Relaxed structures from a DFT study of the etch step *Zn + *OH + HF(g) → *Zn-F + H2O(g) (HF turning OH into H2O; once the site has reacted with 1 HF) on bare wurtzite ZnO(10-10)

They can include metastable forms, forms that only their symmetry keeps from distorting, and reference structures, such as a clean host or a free molecule. Many lattices were held, and may come from another functional. Learned potentials proposed many of the starting structures, and made any amorphous part.

A slab (1 F, 1 H, 64 O and 64 Zn atoms), relaxed in r2SCAN+rVV10 with the first 64 atoms held:
130
Lattice="12.9027 0 0 0 10.3924 0 0 0 25" pbc="T T F"
O 1.611 1.972 6
O 4.837 1.972 6
O 8.062 1.972 6
O 11.288 1.972 6
O 1.611 7.168 6
O 4.837 7.168 6
O 8.062 7.168 6
O 11.288 7.168 6
Zn 1.607 0.163 6.344
Zn 4.833 0.163 6.344
Zn 8.059 0.163 6.344
Zn 11.284 0.163 6.344
Zn 1.607 5.359 6.344
Zn 4.833 5.359 6.344
Zn 8.059 5.359 6.344
Zn 11.284 5.359 6.344
Zn 3.224 2.578 6.815
Zn 6.45 2.578 6.815
Zn 9.675 2.578 6.815
Zn 12.901 2.578 6.815
Zn 3.224 7.774 6.815
Zn 6.45 7.774 6.815
Zn 9.675 7.774 6.815
Zn 12.901 7.774 6.815
O 3.22 4.541 6.964
O 6.446 4.541 6.964
O 9.671 4.541 6.964
O 12.897 4.541 6.964
O 3.22 9.737 6.964
O 6.446 9.737 6.964
O 9.671 9.737 6.964
O 12.897 9.737 6.964
O 0.003 1.941 8.765
O 3.228 1.941 8.765
O 6.454 1.941 8.765
O 9.68 1.941 8.765
O 0.003 7.137 8.765
O 3.228 7.137 8.765
O 6.454 7.137 8.765
O 9.68 7.137 8.765
Zn -0.001 5.179 8.878
Zn 3.225 5.179 8.878
Zn 6.45 5.179 8.878
Zn 9.676 5.179 8.878
Zn -0.001 10.376 8.878
Zn 3.225 10.376 8.878
Zn 6.45 10.376 8.878
Zn 9.676 10.376 8.878
Zn 1.616 2.556 9.675
Zn 4.841 2.556 9.675
Zn 8.067 2.556 9.675
Zn 11.293 2.556 9.675
Zn 1.616 7.752 9.675
Zn 4.841 7.752 9.675
Zn 8.067 7.752 9.675
Zn 11.293 7.752 9.675
O 1.612 4.53 9.758
O 4.838 4.53 9.758
O 8.064 4.53 9.758
O 11.289 4.53 9.758
O 1.612 9.726 9.758
O 4.838 9.726 9.758
O 8.064 9.726 9.758
O 11.289 9.726 9.758
O 1.62 1.938 11.564
O 4.849 1.933 11.563
O 8.071 1.93 11.56
O 11.292 1.933 11.563
Zn 1.616 5.169 11.63
Zn 4.842 5.164 11.638
Zn 11.299 5.164 11.639
O 1.614 7.132 11.554
O 4.819 7.135 11.569
O 8.067 7.127 11.567
O 11.315 7.134 11.568
Zn 1.619 10.349 11.64
Zn 4.854 10.344 11.644
Zn 8.068 10.342 11.646
Zn 11.283 10.344 11.643
Zn 8.07 5.152 11.65
Zn 6.463 2.583 12.446
Zn 9.681 2.584 12.444
Zn 0.003 2.553 12.452
Zn 3.236 2.555 12.451
Zn 0.032 7.799 12.489
Zn 3.196 7.797 12.488
Zn 6.442 7.761 12.455
Zn 9.693 7.76 12.454
O 0.001 9.761 12.549
O 0.016 4.519 12.558
O 3.218 4.521 12.555
O 6.448 4.544 12.568
O 9.691 4.545 12.568
O 6.46 9.724 12.559
O 9.678 9.723 12.558
O 3.234 9.76 12.551
O 0.013 1.93 14.383
O 3.225 1.93 14.382
O 6.466 1.929 14.355
O 9.676 1.929 14.353
Zn 3.314 5.235 14.417
Zn 12.815 5.234 14.42
O 6.443 7.132 14.376
O 9.692 7.131 14.375
O 0.02 7.16 14.361
O 3.21 7.161 14.36
Zn 6.449 5.168 14.53
Zn 9.687 5.167 14.531
Zn 0.03 10.313 14.512
Zn 3.203 10.312 14.513
Zn 6.458 10.351 14.507
Zn 9.678 10.351 14.505
Zn 1.619 2.669 15.027
Zn 4.858 2.724 14.992
Zn 11.284 2.723 14.994
Zn 8.072 2.752 14.987
Zn 8.069 7.942 14.986
Zn 4.818 7.957 15.001
Zn 11.316 7.958 15.001
O 4.823 4.538 15.334
O 11.31 4.536 15.34
O 1.615 4.556 15.3
O 8.067 4.561 15.339
O 1.616 9.703 15.335
O 4.843 9.776 15.333
O 8.069 9.754 15.333
O 11.293 9.777 15.332
Zn 1.615 7.826 15.438
H 1.616 5.179 16.114
F 1.617 6.495 16.79

A slab (1 F, 1 H, 64 O and 64 Zn atoms), relaxed in r2SCAN+rVV10 with the first 64 atoms held:
130
Lattice="12.9027 0 0 0 10.3924 0 0 0 25" pbc="T T F"
O 1.611 1.972 6
O 4.837 1.972 6
O 8.062 1.972 6
O 11.288 1.972 6
O 1.611 7.168 6
O 4.837 7.168 6
O 8.062 7.168 6
O 11.288 7.168 6
Zn 1.607 0.163 6.344
Zn 4.833 0.163 6.344
Zn 8.059 0.163 6.344
Zn 11.284 0.163 6.344
Zn 1.607 5.359 6.344
Zn 4.833 5.359 6.344
Zn 8.059 5.359 6.344
Zn 11.284 5.359 6.344
Zn 3.224 2.578 6.815
Zn 6.45 2.578 6.815
Zn 9.675 2.578 6.815
Zn 12.901 2.578 6.815
Zn 3.224 7.774 6.815
Zn 6.45 7.774 6.815
Zn 9.675 7.774 6.815
Zn 12.901 7.774 6.815
O 3.22 4.541 6.964
O 6.446 4.541 6.964
O 9.671 4.541 6.964
O 12.897 4.541 6.964
O 3.22 9.737 6.964
O 6.446 9.737 6.964
O 9.671 9.737 6.964
O 12.897 9.737 6.964
O 0.003 1.941 8.765
O 3.228 1.941 8.765
O 6.454 1.941 8.765
O 9.68 1.941 8.765
O 0.003 7.137 8.765
O 3.228 7.137 8.765
O 6.454 7.137 8.765
O 9.68 7.137 8.765
Zn -0.001 5.179 8.878
Zn 3.225 5.179 8.878
Zn 6.45 5.179 8.878
Zn 9.676 5.179 8.878
Zn -0.001 10.376 8.878
Zn 3.225 10.376 8.878
Zn 6.45 10.376 8.878
Zn 9.676 10.376 8.878
Zn 1.616 2.556 9.675
Zn 4.841 2.556 9.675
Zn 8.067 2.556 9.675
Zn 11.293 2.556 9.675
Zn 1.616 7.752 9.675
Zn 4.841 7.752 9.675
Zn 8.067 7.752 9.675
Zn 11.293 7.752 9.675
O 1.612 4.53 9.758
O 4.838 4.53 9.758
O 8.064 4.53 9.758
O 11.289 4.53 9.758
O 1.612 9.726 9.758
O 4.838 9.726 9.758
O 8.064 9.726 9.758
O 11.289 9.726 9.758
O 1.618 1.938 11.555
O 8.074 1.944 11.573
O 4.835 1.953 11.572
O 11.307 1.95 11.57
Zn 4.86 5.148 11.639
Zn 11.285 5.149 11.639
Zn 1.621 5.169 11.626
O 1.624 7.14 11.564
O 4.852 7.125 11.563
O 8.075 7.127 11.563
O 11.297 7.126 11.563
Zn 1.622 10.357 11.642
Zn 4.854 10.37 11.64
Zn 8.075 10.358 11.645
Zn 11.292 10.368 11.64
Zn 8.075 5.148 11.65
Zn 0.005 7.787 12.44
Zn 3.244 7.788 12.439
Zn 6.465 7.781 12.45
Zn 0.029 2.58 12.484
Zn 3.206 2.581 12.482
Zn 6.453 2.579 12.466
Zn 9.695 2.578 12.471
O 0.015 4.551 12.549
O 3.226 4.552 12.55
Zn 9.686 7.781 12.451
O 0.003 9.741 12.547
O 3.239 9.742 12.548
O 6.46 4.542 12.574
O 9.686 4.541 12.576
O 6.46 9.742 12.559
O 9.686 9.742 12.562
O 0.02 1.967 14.366
O 3.225 1.966 14.365
O 6.452 1.952 14.385
O 9.7 1.952 14.39
Zn 3.306 5.179 14.436
Zn 12.843 5.177 14.436
O 0.024 7.14 14.362
O 3.228 7.141 14.361
O 6.463 7.134 14.364
O 9.691 7.133 14.364
Zn 12.883 -0.001 14.487
Zn 6.466 5.167 14.53
Zn 9.683 5.167 14.53
Zn 3.258 10.39 14.489
Zn 6.462 10.376 14.514
Zn 9.685 10.376 14.518
Zn 4.829 2.75 15.035
Zn 8.075 2.753 15.009
Zn 11.322 2.752 15.046
Zn 1.627 8.006 14.961
Zn 4.852 7.956 14.987
Zn 8.078 7.955 14.99
Zn 11.305 7.953 14.99
O 1.623 4.581 15.258
O 1.619 9.816 15.29
O 4.849 9.765 15.327
O 8.072 9.766 15.331
O 11.296 9.762 15.33
Zn 1.626 2.423 15.373
O 4.845 4.574 15.355
O 8.074 4.567 15.353
O 11.303 4.577 15.358
H 1.619 4.507 16.233
F 1.603 2.772 17.167

A slab (1 F, 1 H, 64 O and 64 Zn atoms), relaxed in r2SCAN+rVV10 with the first 64 atoms held:
130
Lattice="12.9027 0 0 0 10.3924 0 0 0 22.5" pbc="T T F"
O 1.611 1.972 6
O 4.837 1.972 6
O 8.062 1.972 6
O 11.288 1.972 6
O 1.611 7.168 6
O 4.837 7.168 6
O 8.062 7.168 6
O 11.288 7.168 6
Zn 1.607 0.163 6.344
Zn 4.833 0.163 6.344
Zn 8.059 0.163 6.344
Zn 11.284 0.163 6.344
Zn 1.607 5.359 6.344
Zn 4.833 5.359 6.344
Zn 8.059 5.359 6.344
Zn 11.284 5.359 6.344
Zn 3.224 2.578 6.815
Zn 6.45 2.578 6.815
Zn 9.675 2.578 6.815
Zn 12.901 2.578 6.815
Zn 3.224 7.774 6.815
Zn 6.45 7.774 6.815
Zn 9.675 7.774 6.815
Zn 12.901 7.774 6.815
O 3.22 4.541 6.964
O 6.446 4.541 6.964
O 9.671 4.541 6.964
O 12.897 4.541 6.964
O 3.22 9.737 6.964
O 6.446 9.737 6.964
O 9.671 9.737 6.964
O 12.897 9.737 6.964
O 0.003 1.941 8.765
O 3.228 1.941 8.765
O 6.454 1.941 8.765
O 9.68 1.941 8.765
O 0.003 7.137 8.765
O 3.228 7.137 8.765
O 6.454 7.137 8.765
O 9.68 7.137 8.765
Zn -0.001 5.179 8.878
Zn 3.225 5.179 8.878
Zn 6.45 5.179 8.878
Zn 9.676 5.179 8.878
Zn -0.001 10.376 8.878
Zn 3.225 10.376 8.878
Zn 6.45 10.376 8.878
Zn 9.676 10.376 8.878
Zn 1.616 2.556 9.675
Zn 4.841 2.556 9.675
Zn 8.067 2.556 9.675
Zn 11.293 2.556 9.675
Zn 1.616 7.752 9.675
Zn 4.841 7.752 9.675
Zn 8.067 7.752 9.675
Zn 11.293 7.752 9.675
O 1.612 4.53 9.758
O 4.838 4.53 9.758
O 8.064 4.53 9.758
O 11.289 4.53 9.758
O 1.612 9.726 9.758
O 4.838 9.726 9.758
O 8.064 9.726 9.758
O 11.289 9.726 9.758
O 1.624 1.938 11.563
O 4.853 1.934 11.563
O 8.075 1.932 11.561
O 11.296 1.935 11.564
Zn 1.623 5.172 11.627
Zn 4.845 5.168 11.637
Zn 11.304 5.165 11.637
O 1.62 7.135 11.556
O 4.821 7.138 11.57
O 8.072 7.128 11.566
O 11.323 7.136 11.568
Zn 1.622 10.349 11.64
Zn 4.854 10.344 11.645
Zn 8.071 10.343 11.647
Zn 11.289 10.345 11.644
Zn 8.075 5.153 11.652
Zn 6.466 2.586 12.443
Zn 9.685 2.587 12.445
Zn 9.699 7.761 12.449
Zn 0.009 2.556 12.45
Zn 3.24 2.557 12.45
Zn 0.038 7.801 12.494
Zn 3.2 7.801 12.495
Zn 6.446 7.763 12.451
O 0.022 4.522 12.557
O 3.222 4.524 12.556
O 6.452 4.546 12.567
O 9.695 4.547 12.568
O 6.461 9.725 12.557
O 9.681 9.724 12.555
O 0.005 9.763 12.553
O 3.236 9.763 12.555
O 0.016 1.934 14.382
O 3.229 1.934 14.383
O 6.467 1.934 14.353
O 9.682 1.933 14.353
Zn 3.319 5.24 14.416
Zn 12.822 5.24 14.418
O 6.45 7.134 14.373
O 9.697 7.133 14.372
O 0.026 7.165 14.365
O 3.213 7.166 14.366
Zn 6.457 5.171 14.53
Zn 9.692 5.171 14.53
Zn 0.033 10.316 14.516
Zn 3.208 10.316 14.519
Zn 6.461 10.356 14.505
Zn 9.683 10.355 14.501
Zn 1.622 2.672 15.028
Zn 4.86 2.734 14.989
Zn 11.288 2.731 14.99
Zn 8.075 2.752 14.986
Zn 8.074 7.947 14.982
Zn 4.826 7.96 14.999
Zn 11.318 7.961 15
O 4.829 4.546 15.335
O 11.316 4.543 15.34
O 1.62 4.56 15.299
O 8.074 4.561 15.341
O 1.62 9.711 15.341
O 4.849 9.777 15.334
O 8.073 9.759 15.33
O 11.295 9.779 15.333
Zn 1.619 7.834 15.449
H 1.621 5.179 16.116
F 1.619 6.498 16.795

A slab (2 F, 63 O and 64 Zn atoms), relaxed in r2SCAN+rVV10 with the first 64 atoms held:
129
Lattice="12.9027 0 0 0 10.3924 0 0 0 22.5" pbc="T T F"
O 1.611 1.972 6
O 4.837 1.972 6
O 8.062 1.972 6
O 11.288 1.972 6
O 1.611 7.168 6
O 4.837 7.168 6
O 8.062 7.168 6
O 11.288 7.168 6
Zn 1.607 0.163 6.344
Zn 4.833 0.163 6.344
Zn 8.059 0.163 6.344
Zn 11.284 0.163 6.344
Zn 1.607 5.359 6.344
Zn 4.833 5.359 6.344
Zn 8.059 5.359 6.344
Zn 11.284 5.359 6.344
Zn 3.224 2.578 6.815
Zn 6.45 2.578 6.815
Zn 9.676 2.578 6.815
Zn 12.901 2.578 6.815
Zn 3.224 7.774 6.815
Zn 6.45 7.774 6.815
Zn 9.676 7.774 6.815
Zn 12.901 7.774 6.815
O 3.22 4.541 6.964
O 6.446 4.541 6.964
O 9.672 4.541 6.964
O 12.897 4.541 6.964
O 3.22 9.737 6.964
O 6.446 9.737 6.964
O 9.672 9.737 6.964
O 12.897 9.737 6.964
O 0.003 1.941 8.765
O 3.228 1.941 8.765
O 6.454 1.941 8.765
O 9.68 1.941 8.765
O 0.003 7.137 8.765
O 3.228 7.137 8.765
O 6.454 7.137 8.765
O 9.68 7.137 8.765
Zn -0.001 5.179 8.878
Zn 3.225 5.179 8.878
Zn 6.45 5.179 8.878
Zn 9.676 5.179 8.878
Zn -0.001 10.376 8.878
Zn 3.225 10.376 8.878
Zn 6.45 10.376 8.878
Zn 9.676 10.376 8.878
Zn 1.616 2.556 9.675
Zn 4.841 2.556 9.675
Zn 8.067 2.556 9.675
Zn 11.293 2.556 9.675
Zn 1.616 7.752 9.675
Zn 4.841 7.752 9.675
Zn 8.067 7.752 9.675
Zn 11.293 7.752 9.675
O 1.612 4.53 9.758
O 4.838 4.53 9.758
O 8.064 4.53 9.758
O 11.289 4.53 9.758
O 1.612 9.726 9.758
O 4.838 9.726 9.758
O 8.064 9.726 9.758
O 11.289 9.726 9.758
O 1.592 1.938 11.544
O 4.869 1.927 11.536
O 8.039 1.954 11.597
O 11.311 1.964 11.6
Zn 1.594 5.174 11.614
Zn 4.881 5.151 11.627
Zn 11.274 5.151 11.632
O 1.599 7.141 11.563
O 4.858 7.125 11.564
O 8.069 7.119 11.562
O 11.299 7.13 11.571
Zn 1.628 10.362 11.641
Zn 4.85 10.352 11.645
Zn 8.053 10.369 11.647
Zn 11.284 10.377 11.637
Zn 8.061 5.136 11.658
Zn 3.238 2.594 12.383
Zn -0.001 7.81 12.447
Zn 3.234 7.755 12.434
Zn 9.675 7.778 12.448
Zn 0.041 2.566 12.532
Zn 9.667 2.583 12.47
O 0.002 4.539 12.548
O 3.219 4.565 12.491
Zn 6.466 7.781 12.462
O 3.232 9.7 12.524
O 9.677 9.741 12.549
Zn 6.407 2.55 12.564
O 6.456 4.52 12.577
O 9.685 4.547 12.58
O 6.455 9.742 12.58
O -0.001 9.766 12.559
O 3.252 1.928 14.172
Zn 3.283 0.002 14.446
O 9.674 1.955 14.396
Zn 3.369 5.147 14.358
Zn 12.802 5.2 14.398
O 0.039 7.143 14.38
O 3.193 7.096 14.358
O 6.463 7.092 14.361
O 9.696 7.133 14.37
Zn 12.9 0.021 14.492
O 0.08 2.016 14.488
O 6.341 1.966 14.499
Zn 6.455 5.107 14.54
Zn 9.679 5.16 14.537
Zn 6.425 10.386 14.544
Zn 9.667 10.372 14.496
Zn 8.012 2.712 15.031
Zn 11.292 2.743 15.037
Zn 4.839 7.89 14.98
Zn 8.059 7.945 14.977
Zn 1.643 8.031 14.972
Zn 11.305 7.969 14.977
F 1.62 4.475 15.144
Zn 1.762 2.397 15.347
Zn 4.649 2.674 15.349
O 4.825 9.697 15.322
O 1.636 9.84 15.291
O 8.061 9.759 15.317
O 11.298 9.783 15.306
O 8.085 4.536 15.354
O 4.831 4.56 15.352
O 11.318 4.57 15.368
F 3.105 2.425 16.703

A slab (2 F, 63 O and 64 Zn atoms), relaxed in r2SCAN+rVV10 with the first 64 atoms held:
129
Lattice="12.9027 0 0 0 10.3924 0 0 0 22.5" pbc="T T F"
O 1.611 1.972 6
O 4.837 1.972 6
O 8.062 1.972 6
O 11.288 1.972 6
O 1.611 7.168 6
O 4.837 7.168 6
O 8.062 7.168 6
O 11.288 7.168 6
Zn 1.607 0.163 6.344
Zn 4.833 0.163 6.344
Zn 8.059 0.163 6.344
Zn 11.284 0.163 6.344
Zn 1.607 5.359 6.344
Zn 4.833 5.359 6.344
Zn 8.059 5.359 6.344
Zn 11.284 5.359 6.344
Zn 3.224 2.578 6.815
Zn 6.45 2.578 6.815
Zn 9.675 2.578 6.815
Zn 12.901 2.578 6.815
Zn 3.224 7.774 6.815
Zn 6.45 7.774 6.815
Zn 9.675 7.774 6.815
Zn 12.901 7.774 6.815
O 3.22 4.541 6.964
O 6.446 4.541 6.964
O 9.671 4.541 6.964
O 12.897 4.541 6.964
O 3.22 9.737 6.964
O 6.446 9.737 6.964
O 9.671 9.737 6.964
O 12.897 9.737 6.964
O 0.003 1.941 8.765
O 3.228 1.941 8.765
O 6.454 1.941 8.765
O 9.68 1.941 8.765
O 0.003 7.137 8.765
O 3.228 7.137 8.765
O 6.454 7.137 8.765
O 9.68 7.137 8.765
Zn -0.001 5.179 8.878
Zn 3.225 5.179 8.878
Zn 6.45 5.179 8.878
Zn 9.676 5.179 8.878
Zn -0.001 10.376 8.878
Zn 3.225 10.376 8.878
Zn 6.45 10.376 8.878
Zn 9.676 10.376 8.878
Zn 1.616 2.556 9.675
Zn 4.841 2.556 9.675
Zn 8.067 2.556 9.675
Zn 11.293 2.556 9.675
Zn 1.616 7.752 9.675
Zn 4.841 7.752 9.675
Zn 8.067 7.752 9.675
Zn 11.293 7.752 9.675
O 1.612 4.53 9.758
O 4.838 4.53 9.758
O 8.064 4.53 9.758
O 11.289 4.53 9.758
O 1.612 9.726 9.758
O 4.838 9.726 9.758
O 8.064 9.726 9.758
O 11.289 9.726 9.758
O 1.642 1.936 11.542
O 11.269 1.928 11.536
O 4.827 1.963 11.598
O 8.1 1.955 11.597
Zn 11.256 5.15 11.627
Zn 1.636 5.175 11.613
Zn 4.863 5.154 11.63
O 1.635 7.142 11.563
O 4.839 7.133 11.571
O 8.069 7.118 11.562
O 11.281 7.123 11.562
Zn 1.605 10.36 11.642
Zn 4.851 10.376 11.638
Zn 8.083 10.369 11.648
Zn 11.286 10.353 11.646
Zn 8.078 5.135 11.659
Zn 12.901 2.594 12.383
Zn 0 7.756 12.434
Zn 3.235 7.811 12.448
Zn 6.464 7.778 12.448
Zn 3.193 2.568 12.525
Zn 6.47 2.584 12.466
O 3.231 4.54 12.542
O 0.014 4.565 12.494
Zn 9.674 7.779 12.46
O 0 9.701 12.527
O 6.459 9.741 12.549
Zn 9.732 2.551 12.565
O 6.45 4.548 12.579
O 9.681 4.52 12.579
O 9.681 9.74 12.581
O 3.234 9.766 12.56
O 12.886 1.929 14.173
O 6.466 1.957 14.394
Zn 12.765 5.147 14.361
Zn 3.337 5.201 14.39
O 0.043 7.095 14.358
O 3.201 7.144 14.38
O 6.444 7.135 14.37
O 9.68 7.093 14.36
Zn 3.237 0.024 14.494
Zn 12.856 0.004 14.452
O 3.155 2.019 14.482
O 9.798 1.965 14.499
Zn 9.684 5.109 14.543
Zn 6.459 5.162 14.538
Zn 6.471 10.374 14.495
Zn 9.711 10.386 14.546
Zn 4.847 2.743 15.033
Zn 8.127 2.715 15.028
Zn 8.084 7.946 14.974
Zn 11.302 7.894 14.981
Zn 1.595 8.028 14.97
Zn 4.837 7.975 14.977
F 1.616 4.479 15.142
Zn 1.475 2.403 15.342
O 11.312 9.701 15.326
O 1.6 9.837 15.293
O 4.84 9.789 15.308
O 8.076 9.759 15.317
Zn 11.489 2.671 15.352
O 8.054 4.538 15.354
O 4.819 4.57 15.365
O 11.307 4.558 15.358
F 0.134 2.429 16.703
